Relaxed structures from a DFT study of Zn on Si's site next to interstitial Na in Si (Fd-3m)

They can include metastable forms and reference structures, such as a clean host or a free molecule. Learned potentials proposed many of the starting structures, and made any amorphous part.

A periodic cell (NaSi255Zn, charge -1), relaxed in DD-r2SCAN (8.5% exact exchange):
257
Lattice="-10.8755 10.8755 10.8755 10.8755 -10.8755 10.8755 10.8755 10.8755 -10.8755" pbc="T T T"
Si 9.513 9.516 -9.515
Si 10.88 8.164 -8.156
Si 8.155 10.875 -8.156
Si 9.524 6.808 -6.798
Si 6.799 14.948 -6.799
Si 5.439 5.441 -5.435
Si 10.882 5.448 -5.438
Si 8.158 8.16 -5.437
Si 8.156 13.592 -5.439
Si 5.439 16.306 -5.436
Si 4.07 4.099 -4.065
Si 9.527 4.091 -4.075
Si 6.797 6.801 -4.078
Si 12.236 6.803 -4.076
Si 9.514 9.517 -4.078
Si 6.784 12.234 -4.091
Si 4.075 14.948 -4.076
Si 5.434 2.743 -2.703
Si 10.88 2.723 -2.716
Si 8.159 5.445 -2.716
Si 13.597 5.426 -2.734
Si 2.721 5.453 -2.706
Si 5.437 8.16 -2.717
Si 10.879 8.165 -2.714
Si 2.719 10.875 -2.72
Si 8.137 10.879 -2.738
Si 5.435 13.592 -2.719
Si 2.719 16.283 -2.688
Si 4.078 1.363 -1.357
Si 12.236 4.084 -1.358
Si 17.675 4.067 -1.372
Si 4.077 6.808 -1.351
Si 9.518 6.804 -1.356
Si 14.945 6.784 -1.38
Si 1.359 9.516 -1.361
Si 6.797 9.517 -1.361
Si 4.078 12.232 -1.358
Si 9.49 12.231 -1.385
Si 6.794 14.955 -1.36
Si 4.075 17.67 -1.353
Si 9.535 1.364 -1.339
Si 6.8 4.091 -1.348
Si 1.355 14.934 -1.34
Si 5.436 0.003 0.001
Si 10.886 -0.001 0.012
Si 16.305 0 0.005
Si 21.747 0 0
Si 2.718 2.722 0
Si 8.159 2.723 0.005
Si 13.594 2.719 -0.003
Si 19.034 2.714 -0.004
Si 0.004 5.435 -0.004
Si 5.437 5.448 0.008
Si 10.88 5.447 0.006
Si 16.31 5.422 -0.023
Si 2.719 8.164 0.005
Si 8.161 8.165 0.004
Si 5.44 10.876 0.001
Si 2.719 13.583 0.012
Si -0.004 16.31 0.005
Si 5.435 16.313 0.002
Si 2.715 19.033 0.001
Si 4.074 -1.356 1.359
Si 9.517 -1.359 1.362
Si 14.95 -1.361 1.362
Si 1.364 1.354 1.357
Si 6.797 1.361 1.361
Si 12.24 1.362 1.365
Si 17.672 1.358 1.358
Si -1.34 4.059 1.356
Si 4.077 4.08 1.36
Si 9.516 4.084 1.361
Si 14.953 4.077 1.356
Si 1.36 6.797 1.358
Si 6.799 6.803 1.362
Si 12.234 6.817 1.36
Si 4.08 9.519 1.362
Si 9.526 9.523 1.357
Si 1.357 12.23 1.365
Si 6.8 12.236 1.359
Si 4.078 14.952 1.362
Si 1.357 17.673 1.361
Si 5.429 -2.711 2.72
Si 16.31 -2.721 2.721
Si 2.718 0 2.72
Si 8.155 -0.001 2.719
Si 13.594 -0.001 2.719
Si 0.011 2.708 2.72
Si 5.43 2.714 2.719
Si 10.872 2.719 2.719
Si 16.312 2.718 2.716
Si -2.689 5.407 2.72
Si 2.718 5.439 2.72
Si 8.141 5.426 2.722
Si 13.583 5.433 2.708
Si 10.857 8.149 2.74
Si 0 8.158 2.716
Si 5.439 8.16 2.721
Si 2.719 10.875 2.719
Si 8.162 10.877 2.717
Si -0.001 13.598 2.719
Si 5.44 13.594 2.718
Si -2.707 16.328 2.722
Si 2.719 16.315 2.719
Si 4.076 -4.076 4.08
Si 9.514 -4.079 4.077
Si 1.361 -1.356 4.08
Si 6.795 -1.358 4.08
Si 12.237 -1.361 4.075
Si 17.67 -1.36 4.077
Si -1.358 1.357 4.078
Si 4.074 1.357 4.08
Si 9.513 1.359 4.078
Si 14.949 1.36 4.075
Si 1.362 4.077 4.079
Si 6.786 4.07 4.078
Si 12.23 4.077 4.079
Si -1.354 6.795 4.076
Si 4.079 6.799 4.077
Si 9.495 6.784 4.071
Si 14.95 6.768 4.075
Si -4.049 9.519 4.075
Si 1.359 9.52 4.075
Si 6.801 9.518 4.077
Si 12.186 9.519 4.075
Si -1.358 12.239 4.079
Si 4.08 12.233 4.075
Si -4.066 14.974 4.071
Si 1.359 14.956 4.078
Si 2.72 -2.716 5.44
Si 8.157 -2.719 5.435
Si 13.595 -2.721 5.435
Si 0 0.001 5.441
Si 5.434 -0.002 5.44
Si 10.88 0 5.431
Si 16.305 -0.001 5.43
Si 2.717 2.718 5.441
Si 8.146 2.712 5.438
Si 13.591 2.718 5.437
Si 0.001 5.438 5.436
Si 5.434 5.436 5.438
Si 10.851 5.422 5.435
Si -2.712 8.155 5.44
Si 2.719 8.165 5.43
Si 8.153 8.154 5.44
Si 0 10.879 5.437
Si 5.439 10.874 5.435
Si 10.857 10.855 5.446
Si -2.703 13.618 5.435
Si 2.719 13.589 5.431
Si 13.479 8.082 5.513
Si -5.364 10.99 5.513
Si 6.797 -4.078 6.794
Si 12.236 -4.081 6.792
Si 4.076 -1.357 6.802
Si 9.524 -1.359 6.786
Si 14.952 -1.36 6.795
Si 1.358 1.361 6.801
Si 6.791 1.357 6.8
Si 12.233 1.358 6.797
Si -1.361 4.079 6.794
Si 4.077 4.08 6.798
Si 9.503 4.067 6.801
Si -4.08 6.799 6.796
Si 1.36 6.81 6.784
Si 6.793 6.797 6.797
Si -6.801 9.519 6.827
Si -1.354 9.518 6.8
Si 4.079 9.517 6.795
Si 9.495 9.524 6.81
Si 1.36 12.237 6.797
Si 6.799 12.233 6.792
Si 4.077 14.945 6.786
Si 12.185 6.728 6.867
Si -4.01 12.285 6.867
Si 8.159 -5.441 8.149
Si 10.882 -2.719 8.147
Si 8.168 -0.003 8.142
Si 2.715 5.457 8.138
Si 5.437 13.587 8.147
Si 5.439 -2.721 8.154
Si 2.716 0.002 8.163
Si -0.005 2.723 8.156
Si 5.428 2.715 8.162
Si 10.871 2.714 8.16
Si -2.721 5.439 8.155
Si 8.148 5.435 8.16
Si -5.437 8.155 8.164
Si 0.002 8.158 8.157
Si 5.434 8.157 8.158
Si 10.851 8.16 8.173
Si -2.689 10.875 8.188
Si 2.718 10.875 8.156
Si 8.141 10.872 8.169
Si 12.236 -6.798 9.511
Si 9.527 -4.081 9.503
Si 1.356 -1.353 9.527
Si 6.809 -1.352 9.496
Si 4.071 1.362 9.527
Si 9.51 1.358 9.517
Si 1.363 4.104 9.491
Si 6.79 4.075 9.519
Si -1.361 6.8 9.516
Si 4.077 6.797 9.515
Si 9.503 6.794 9.528
Si -4.077 9.518 9.522
Si 1.362 9.516 9.518
Si 6.786 9.517 9.525
Si 12.23 9.516 9.518
Si 4.077 12.235 9.514
Si 2.739 -2.727 10.858
Si 8.172 -2.716 10.852
Si -0.024 0.029 10.852
Si 5.445 -0.021 10.858
Si 10.875 0 10.873
Si -2.72 2.723 10.872
Si 2.689 2.742 10.852
Si 8.147 2.713 10.881
Si -0.005 5.438 10.872
Si 5.428 5.433 10.88
Si -2.72 8.158 10.878
Si 2.717 8.154 10.876
Si 8.146 8.157 10.883
Si 6.866 -4.148 12.186
Si 4.075 -1.356 12.187
Si 9.517 -1.36 12.231
Si 1.292 1.427 12.168
Si 6.776 1.359 12.235
Si -1.385 4.104 12.239
Si 4.071 4.067 12.233
Si 9.51 4.078 12.236
Si -4.092 6.81 12.236
Si 1.358 6.794 12.234
Si 6.791 6.795 12.237
Si 5.512 -2.794 13.48
Zn 2.611 0.107 13.487
Si 8.16 0.011 13.584
Si -0.024 2.742 13.566
Si 5.445 2.737 13.615
Si 2.716 5.431 13.593
Si -2.738 5.457 13.591
Si 0 8.154 13.594
Na 4.03 -1.312 14.906
Si -1.349 1.362 14.947
Si 1.356 4.068 14.947
Si 4.075 1.408 14.951
Si -4.078 4.08 14.953
Si 4.076 6.793 14.952
Si -2.715 2.715 16.305
Si 2.739 2.737 16.322
Si -5.438 5.436 16.31
Si 0.004 5.433 16.305
Si 1.359 1.359 17.653
Si -1.357 4.075 17.666
Si 2.707 0.011 19.037
Si 0.005 2.713 19.024
Si -1.359 1.358 20.387

A periodic cell (NaSi255Zn, net moment 1 μB), relaxed in r2SCAN:
257
Lattice="-10.8885 10.8885 10.8885 10.8885 -10.8885 10.8885 10.8885 10.8885 -10.8885" pbc="T T T"
Si 9.529 9.529 -9.528
Si 10.897 8.175 -8.168
Si 8.167 10.888 -8.167
Si 9.542 6.82 -6.806
Si 5.449 5.449 -5.44
Si 8.165 8.168 -5.448
Si 4.085 4.103 -4.064
Si 9.532 4.085 -4.081
Si 6.806 6.81 -4.081
Si 12.251 6.803 -4.093
Si 9.522 9.531 -4.093
Si 6.783 12.253 -4.104
Si 4.08 14.972 -4.08
Si 13.603 5.416 -2.751
Si 8.132 10.886 -2.756
Si 5.449 2.726 -2.717
Si 8.166 5.444 -2.722
Si 2.724 5.458 -2.708
Si 5.441 8.168 -2.722
Si 10.88 8.16 -2.737
Si 2.722 10.888 -2.72
Si 5.44 13.612 -2.723
Si 2.72 16.316 -2.702
Si 4.084 1.363 -1.361
Si 1.362 4.084 -1.362
Si 6.806 4.085 -1.356
Si 12.251 4.073 -1.363
Si 15.028 6.735 -1.431
Si 4.083 6.814 -1.352
Si 9.526 6.805 -1.361
Si 1.361 9.528 -1.359
Si 6.797 9.53 -1.364
Si 12.242 9.533 -1.403
Si 4.081 12.25 -1.36
Si 9.452 12.302 -1.438
Si 9.542 1.36 -1.346
Si 1.361 14.961 -1.347
Si 13.69 8.081 -0.085
Si 0.002 -0.001 0
Si 5.443 0.001 -0.001
Si 10.897 -0.001 0.009
Si 16.33 -0.001 0.005
Si 2.721 2.723 -0.001
Si 8.165 2.718 0.002
Si 13.613 2.718 0
Si 0 5.445 0.001
Si 5.441 5.444 0.002
Si 10.88 5.429 -0.007
Si 2.721 8.172 0.006
Si 8.155 8.162 -0.004
Si 0 10.887 0.003
Si 5.442 10.891 0.001
Si 2.722 13.604 0.009
Si 0.001 16.332 0.003
Si 4.081 -1.358 1.36
Si 9.529 -1.362 1.363
Si 14.969 -1.363 1.364
Si 1.361 1.362 1.359
Si 6.803 1.358 1.362
Si 12.253 1.359 1.366
Si 17.696 1.359 1.36
Si -1.358 4.081 1.36
Si 4.08 4.082 1.362
Si 9.522 4.073 1.365
Si 14.973 4.076 1.362
Si 1.361 6.807 1.362
Si 6.797 6.802 1.364
Si 12.242 6.763 1.367
Si -1.361 9.532 1.365
Si 4.083 9.53 1.364
Si 9.49 9.529 1.363
Si 1.36 12.247 1.365
Si 6.801 12.254 1.361
Si -1.359 14.976 1.364
Si 4.082 14.973 1.362
Si 1.363 17.696 1.361
Si 5.441 -2.717 2.722
Si 10.89 -2.723 2.721
Si 16.332 -2.723 2.723
Si 2.72 0.001 2.721
Si 8.167 -0.001 2.721
Si 13.609 -0.001 2.724
Si 0.002 2.722 2.723
Si 5.432 2.71 2.721
Si 10.889 2.718 2.725
Si 16.336 2.719 2.722
Si -2.717 5.44 2.726
Si 2.722 5.446 2.721
Si 8.132 5.41 2.72
Si 13.618 5.433 2.734
Si 0 8.169 2.721
Si 5.442 8.167 2.725
Si -2.723 10.893 2.726
Si 2.721 10.889 2.722
Si 8.157 10.898 2.732
Si -0.001 13.61 2.722
Si 5.443 13.614 2.723
Si 2.722 16.334 2.722
Si -2.701 16.355 2.724
Si 10.801 8.079 2.829
Si 14.972 -4.084 4.086
Si 1.364 -1.357 4.082
Si 6.808 -1.362 4.081
Si 12.249 -1.363 4.084
Si 17.691 -1.36 4.08
Si -1.362 1.363 4.081
Si 4.077 1.356 4.084
Si 9.526 1.359 4.085
Si 14.966 1.361 4.078
Si 1.361 4.086 4.082
Si 6.783 4.062 4.087
Si 12.247 4.076 4.09
Si 9.452 6.728 4.137
Si -1.361 6.811 4.082
Si 4.081 6.806 4.084
Si 14.964 6.808 4.097
Si -4.08 9.541 4.099
Si 1.36 9.531 4.081
Si 6.801 9.527 4.088
Si 12.254 9.487 4.134
Si 4.086 12.246 4.08
Si -1.361 12.254 4.087
Si -4.051 15.005 4.084
Si 1.362 14.97 4.08
Si 2.724 -2.722 5.44
Si 8.175 -2.722 5.438
Si 13.61 -2.723 5.445
Si 0 0.003 5.441
Si 5.447 0 5.441
Si 10.89 0.001 5.445
Si 16.32 -0.002 5.433
Si -2.725 2.724 5.44
Si 2.722 2.726 5.442
Si 8.164 2.718 5.446
Si 13.611 2.72 5.448
Si -5.446 5.445 5.447
Si 5.44 5.443 5.445
Si 0.001 5.453 5.437
Si -2.72 8.17 5.447
Si 2.722 8.175 5.438
Si -0.001 10.889 5.444
Si 5.443 10.889 5.448
Si -2.719 13.616 5.45
Si 2.72 13.601 5.435
Si 0.001 16.332 5.44
Si 10.89 5.425 5.469
Si 13.596 8.144 5.482
Si 8.149 8.169 5.466
Si -5.41 10.913 5.485
Si 10.889 10.872 5.455
Si 6.819 -4.086 6.794
Si 12.25 -4.085 6.807
Si 4.085 -1.36 6.798
Si 9.531 -1.362 6.804
Si 14.968 -1.361 6.804
Si 1.358 1.367 6.799
Si 6.803 1.361 6.807
Si 12.249 1.359 6.809
Si -1.366 4.097 6.792
Si 4.08 4.086 6.806
Si 9.523 4.07 6.82
Si -4.086 6.81 6.806
Si 1.361 6.819 6.795
Si 6.793 6.802 6.818
Si 12.252 6.783 6.836
Si -6.801 9.532 6.803
Si -1.359 9.53 6.81
Si 4.082 9.528 6.807
Si 9.522 9.529 6.819
Si 1.362 12.247 6.804
Si 6.812 12.248 6.803
Si -4.051 12.251 6.839
Si 4.089 14.954 6.788
Si 5.462 -2.714 8.15
Si 0.002 2.747 8.147
Si 2.72 5.464 8.15
Si 8.172 -5.446 8.165
Si 10.889 -2.721 8.167
Si 2.73 0.011 8.155
Si 8.172 0.004 8.163
Si 5.443 2.725 8.167
Si 10.89 2.715 8.176
Si 8.164 5.443 8.173
Si -2.724 5.45 8.165
Si -5.446 8.172 8.167
Si 0.001 8.17 8.166
Si 5.437 8.168 8.175
Si 10.887 8.163 8.173
Si -8.163 10.889 8.166
Si -2.701 10.891 8.189
Si 2.721 10.888 8.167
Si 8.16 10.887 8.176
Si 0.001 13.606 8.165
Si 5.448 13.606 8.165
Si 6.818 -6.817 9.524
Si 9.527 -4.082 9.529
Si 6.813 -1.356 9.525
Si 4.075 1.375 9.53
Si 9.527 1.359 9.534
Si -4.095 4.096 9.524
Si 1.363 4.113 9.505
Si 6.803 4.083 9.533
Si -6.808 6.809 9.528
Si -1.362 6.811 9.527
Si 4.081 6.805 9.532
Si 9.526 6.805 9.533
Si -9.526 9.529 9.527
Si -4.081 9.529 9.53
Si 1.363 9.527 9.53
Si 6.801 9.527 9.535
Si 4.085 12.247 9.527
Si -0.088 0.107 10.802
Si 8.175 -8.173 10.889
Si 5.462 -5.461 10.897
Si 8.165 -2.717 10.894
Si 5.452 0.021 10.888
Si -2.74 2.744 10.891
Si 8.168 2.725 10.892
Si 2.707 2.759 10.866
Si 5.442 5.445 10.894
Si -5.451 5.453 10.89
Si -0.002 5.451 10.886
Si -8.168 8.169 10.888
Si -2.723 8.169 10.89
Si 2.721 8.166 10.891
Si 8.165 8.168 10.892
Si 4.157 -1.396 12.215
Si 1.365 1.411 12.21
Si -4.088 6.812 12.249
Si 6.813 -4.086 12.255
Na 1.402 -1.311 12.3
Si 6.809 1.377 12.263
Si -1.367 4.097 12.251
Si 4.087 4.081 12.255
Si 1.362 6.804 12.251
Si 6.807 6.807 12.251
Si 5.452 -2.723 13.632
Si 0 2.733 13.595
Si 5.479 2.762 13.635
Si 2.725 5.444 13.611
Si -2.729 5.454 13.609
Zn 2.757 0.164 13.775
Si 6.803 -6.804 14.972
Si -1.339 1.356 14.967
Si 4.189 1.422 15.033
Si -4.076 4.081 14.97
Si 1.375 4.071 14.97
Si -6.803 6.804 14.969
Si -1.354 6.801 14.969
Si -2.712 2.716 16.327
Si 2.752 2.737 16.348
Si -5.441 5.442 16.329
Si 0.009 5.438 16.329
Si 1.375 1.359 17.682
Si -1.353 4.079 17.69
Si 0.009 2.718 19.049
Si -1.354 1.358 20.412

A periodic cell (NaSi255Zn, charge -1), relaxed in r2SCAN:
257
Lattice="-10.8885 10.8885 10.8885 10.8885 -10.8885 10.8885 10.8885 10.8885 -10.8885" pbc="T T T"
Si 10.892 8.174 -8.165
Si 8.164 10.888 -8.165
Si 9.535 6.816 -6.806
Si 9.528 12.247 -6.805
Si 6.806 14.966 -6.807
Si 5.445 5.447 -5.442
Si 10.895 5.454 -5.444
Si 8.166 8.17 -5.444
Si 8.165 13.608 -5.446
Si 5.445 16.325 -5.442
Si 4.074 4.103 -4.07
Si 9.538 4.096 -4.079
Si 6.804 6.809 -4.083
Si 12.25 6.811 -4.08
Si 9.524 9.529 -4.082
Si 6.791 12.248 -4.096
Si 4.08 14.966 -4.08
Si 5.44 2.746 -2.705
Si 10.892 2.726 -2.719
Si 13.612 5.432 -2.737
Si 2.724 5.459 -2.709
Si 8.168 5.452 -2.718
Si 5.443 8.169 -2.72
Si 10.891 8.175 -2.717
Si 2.721 10.888 -2.723
Si 8.147 10.892 -2.74
Si 5.441 13.608 -2.722
Si 2.722 16.302 -2.691
Si 4.082 1.365 -1.359
Si 14.97 1.361 -1.363
Si 12.25 4.089 -1.36
Si 17.696 4.072 -1.374
Si 4.081 6.816 -1.352
Si 9.529 6.812 -1.358
Si 14.962 6.793 -1.381
Si 6.805 9.529 -1.362
Si 4.082 12.247 -1.359
Si 9.501 12.245 -1.386
Si 6.801 14.972 -1.361
Si 4.08 17.691 -1.355
Si 9.546 1.365 -1.341
Si 6.807 4.096 -1.349
Si 1.356 14.952 -1.341
Si 5.442 0.003 0.002
Si 10.899 -0.001 0.012
Si 16.324 -0.001 0.006
Si 21.772 0 0
Si 2.721 2.726 0
Si 8.168 2.726 0.005
Si 13.609 2.722 -0.003
Si 19.056 2.717 -0.003
Si 0.003 5.441 -0.003
Si 16.328 5.428 -0.024
Si 5.443 5.454 0.008
Si 10.893 5.453 0.006
Si 2.721 8.174 0.006
Si 8.17 8.175 0.005
Si 5.446 10.889 0.001
Si 2.722 13.599 0.012
Si -0.005 16.33 0.005
Si 5.441 16.333 0.003
Si 2.718 19.056 0.001
Si 4.078 -1.357 1.361
Si 9.528 -1.361 1.364
Si 14.967 -1.363 1.364
Si 20.413 -1.361 1.362
Si 1.365 1.356 1.359
Si 6.804 1.363 1.363
Si 12.254 1.363 1.367
Si 17.692 1.36 1.36
Si -1.343 4.063 1.357
Si 4.081 4.085 1.362
Si 9.527 4.089 1.363
Si 14.971 4.081 1.357
Si 1.361 6.805 1.36
Si 6.807 6.811 1.364
Si 12.248 6.826 1.361
Si 4.084 9.531 1.364
Si 9.537 9.534 1.359
Si 1.358 12.244 1.367
Si 6.808 12.251 1.36
Si 4.082 14.97 1.364
Si 1.358 17.694 1.363
Si 5.435 -2.714 2.723
Si 16.329 -2.724 2.724
Si 2.721 0 2.723
Si 8.164 0 2.723
Si 13.609 -0.001 2.723
Si 0.01 2.711 2.723
Si 5.435 2.717 2.723
Si 10.884 2.722 2.723
Si 16.33 2.721 2.719
Si -2.693 5.413 2.723
Si 2.721 5.446 2.723
Si 8.15 5.432 2.726
Si 13.598 5.44 2.711
Si 0 8.168 2.719
Si 5.445 8.169 2.724
Si 10.87 8.159 2.743
Si 2.722 10.888 2.723
Si 8.171 10.89 2.721
Si -0.001 13.614 2.723
Si 5.446 13.61 2.722
Si -2.711 16.348 2.726
Si 2.721 16.334 2.723
Si 4.081 -4.081 4.085
Si 9.524 -4.084 4.082
Si 1.362 -1.358 4.085
Si 6.802 -1.36 4.084
Si 12.251 -1.363 4.08
Si 17.69 -1.362 4.082
Si 4.079 1.359 4.085
Si 9.524 1.361 4.083
Si 14.967 1.361 4.08
Si 1.363 4.082 4.084
Si 6.793 4.075 4.083
Si 12.244 4.081 4.084
Si -1.356 6.803 4.081
Si 4.083 6.808 4.082
Si 9.506 6.793 4.076
Si 14.967 6.775 4.08
Si -4.054 9.531 4.08
Si 1.36 9.531 4.08
Si 6.808 9.53 4.082
Si 12.201 9.533 4.079
Si 4.084 12.247 4.08
Si -1.36 12.254 4.084
Si -4.072 14.992 4.076
Si 1.36 14.974 4.083
Si 2.722 -2.719 5.447
Si 8.166 -2.722 5.441
Si 13.611 -2.724 5.442
Si -0.001 0.001 5.447
Si 5.44 -0.002 5.447
Si 10.892 0 5.437
Si 16.323 -0.001 5.437
Si 2.72 2.721 5.447
Si 8.155 2.715 5.445
Si 13.606 2.721 5.444
Si 0.001 5.444 5.443
Si 5.44 5.443 5.445
Si 10.863 5.428 5.442
Si -2.716 8.165 5.446
Si 2.721 8.175 5.437
Si 8.162 8.164 5.447
Si 0 10.892 5.444
Si 5.445 10.887 5.442
Si -2.707 13.635 5.442
Si 2.721 13.606 5.437
Si 5.443 16.331 5.441
Si 13.494 8.091 5.52
Si 10.87 10.868 5.452
Si -5.37 11.005 5.52
Si 6.804 -4.083 6.802
Si 12.25 -4.086 6.8
Si 4.08 -1.359 6.81
Si 9.535 -1.36 6.795
Si 14.969 -1.362 6.804
Si 1.359 1.362 6.809
Si 6.799 1.359 6.808
Si 12.247 1.36 6.806
Si -1.363 4.084 6.803
Si 4.081 4.085 6.806
Si 9.513 4.072 6.809
Si -4.086 6.807 6.804
Si 1.361 6.818 6.793
Si 6.801 6.805 6.806
Si -6.81 9.531 6.836
Si -1.356 9.53 6.808
Si 4.083 9.529 6.804
Si 9.506 9.535 6.818
Si 6.807 12.247 6.8
Si 1.361 12.251 6.806
Si 4.081 14.963 6.795
Si 12.198 6.736 6.875
Si -4.015 12.3 6.876
Si 2.717 5.463 8.148
Si 8.168 -5.447 8.159
Si 5.445 -2.724 8.164
Si 10.895 -2.722 8.157
Si 2.719 0.002 8.173
Si 8.177 -0.003 8.152
Si -0.005 2.726 8.166
Si 5.434 2.718 8.171
Si 10.883 2.717 8.17
Si -2.725 5.446 8.165
Si 8.158 5.441 8.17
Si -5.444 8.165 8.174
Si 0.001 8.168 8.167
Si 5.44 8.166 8.168
Si 10.863 8.17 8.183
Si -2.692 10.888 8.198
Si 2.721 10.888 8.166
Si 8.15 10.885 8.179
Si 5.443 13.603 8.157
Si 12.249 -6.806 9.522
Si 9.537 -4.086 9.515
Si 1.357 -1.354 9.539
Si 6.816 -1.353 9.508
Si 12.249 -1.361 9.526
Si 4.075 1.364 9.539
Si 9.521 1.36 9.529
Si 1.364 4.108 9.503
Si 6.798 4.08 9.531
Si -1.363 6.808 9.527
Si 4.081 6.805 9.526
Si 9.513 6.802 9.539
Si -4.082 9.53 9.534
Si 1.363 9.527 9.53
Si 6.793 9.528 9.536
Si 12.244 9.527 9.53
Si 2.741 -2.73 10.871
Si 8.181 -2.719 10.865
Si -0.024 0.029 10.866
Si 5.45 -0.02 10.872
Si 10.887 0 10.886
Si -2.724 2.726 10.885
Si 2.692 2.745 10.866
Si 8.156 2.717 10.894
Si -0.005 5.445 10.885
Si 5.434 5.44 10.893
Si -2.723 8.168 10.891
Si 2.72 8.164 10.89
Si 8.155 8.166 10.896
Si 6.874 -4.153 12.2
Si 4.076 -1.356 12.203
Si 9.528 -1.361 12.246
Si 1.295 1.426 12.185
Si 6.784 1.361 12.25
Si 4.075 4.072 12.247
Si 1.359 6.802 12.249
Si -1.387 4.108 12.254
Si 9.521 4.082 12.251
Si -4.097 6.818 12.251
Si 6.799 6.803 12.252
Si 5.518 -2.797 13.495
Zn 2.613 0.106 13.505
Si 8.17 0.011 13.6
Si -0.024 2.745 13.582
Si 5.451 2.74 13.631
Si 2.719 5.438 13.609
Si -2.742 5.463 13.607
Si -0.001 8.164 13.61
Na 4.036 -1.315 14.926
Si -1.351 1.364 14.965
Si 4.077 1.408 14.967
Si -4.084 4.085 14.971
Si 1.357 4.072 14.965
Si 4.08 6.801 14.97
Si -2.719 2.718 16.324
Si 2.741 2.74 16.341
Si 0.003 5.44 16.324
Si 1.36 1.361 17.674
Si -1.359 4.08 17.688
Si 0.004 2.717 19.046
Si 2.71 0.011 19.06
Si -1.361 1.36 20.411
